Relaxed structures from a DFT study of atomic O adsorbed on bare monoclinic ZrO2(001)

They can include metastable forms and reference structures, such as a clean host or a free molecule. Learned potentials proposed many of the starting structures, and made any amorphous part.

A slab (O65Zr32), relaxed in r2SCAN+rVV10 with the first 24 atoms held:
97
Lattice="10.2553 0 0 0 10.4642 0 0 0 27" pbc="T T F"
O 4.068 3.734 5
O 9.196 3.734 5
O 4.068 8.966 5
O 9.196 8.966 5
O 1.314 1.067 5.239
O 6.441 1.067 5.239
O 1.314 6.299 5.239
O 6.441 6.299 5.239
Zr 2.827 5.001 5.897
Zr 7.954 5.001 5.897
Zr 2.827 10.233 5.897
Zr 7.954 10.233 5.897
Zr 0.121 2.426 6.085
Zr 5.249 2.426 6.085
Zr 0.121 7.658 6.085
Zr 5.249 7.658 6.085
O 1.55 3.726 6.686
O 6.678 3.726 6.686
O 1.55 8.959 6.686
O 6.678 8.959 6.686
O 3.697 1.302 6.989
O 8.825 1.302 6.989
O 3.697 6.534 6.989
O 8.825 6.534 6.989
O 3.961 3.993 7.585
O 9.08 3.99 7.623
O 3.955 9.218 7.608
O 9.079 9.225 7.615
O 0.931 1.577 7.965
O 6.059 1.584 7.971
O 0.927 6.814 7.98
O 6.056 6.818 7.973
Zr 2.503 2.829 8.481
Zr 7.621 2.835 8.511
Zr 2.493 8.071 8.507
Zr 7.618 8.069 8.505
Zr 4.826 0.221 8.81
Zr 9.93 0.244 8.813
Zr 4.804 5.464 8.804
Zr 9.94 5.465 8.824
O 1.228 4.168 9.33
O 6.375 4.204 9.328
O 1.227 9.419 9.336
O 6.363 9.401 9.351
O 3.275 1.312 9.721
O 8.398 1.331 9.731
O 3.259 6.546 9.745
O 8.392 6.563 9.746
O 3.639 3.885 10.158
O 3.609 9.102 10.236
O 8.753 3.906 10.279
O 8.738 9.132 10.252
O 5.658 1.024 10.638
O 0.532 1.063 10.649
O 0.514 6.267 10.67
O 5.637 6.273 10.665
Zr 2.098 4.96 11.141
Zr 2.092 10.235 11.14
Zr 7.207 5.01 11.156
Zr 7.199 10.221 11.19
Zr 4.411 2.421 11.439
Zr 9.559 2.404 11.514
Zr 4.348 7.588 11.518
Zr 9.535 7.645 11.478
O 6.025 3.614 11.969
O 0.86 3.657 12.038
O 0.794 8.937 12
O 5.89 8.893 12.037
O 2.908 1.29 12.343
O 8.077 1.247 12.361
O 2.85 6.44 12.398
O 8.041 6.496 12.398
O 3.318 3.882 12.789
O 3.168 9.183 12.923
O 8.262 9.18 12.994
O 8.32 3.97 13.092
O 5.342 1.515 13.265
O 0.163 6.824 13.345
O 0.175 1.583 13.374
O 5.217 6.739 13.359
Zr 1.876 2.661 13.814
Zr 6.676 2.891 13.919
Zr 6.711 8.005 13.875
Zr 1.559 8.183 13.924
Zr 4.172 0.133 14.035
Zr 9.096 0.312 14.095
Zr 3.811 5.479 14.15
Zr 9.116 5.566 14.078
O 5.406 4.205 14.713
O 0.559 4.202 14.763
O 5.624 9.382 14.79
O 0.33 9.495 14.769
O 2.894 1.307 14.952
O 7.844 1.579 14.991
O 7.887 6.732 15.015
O 2.8 7.032 14.982
O 1.998 4.338 15.07
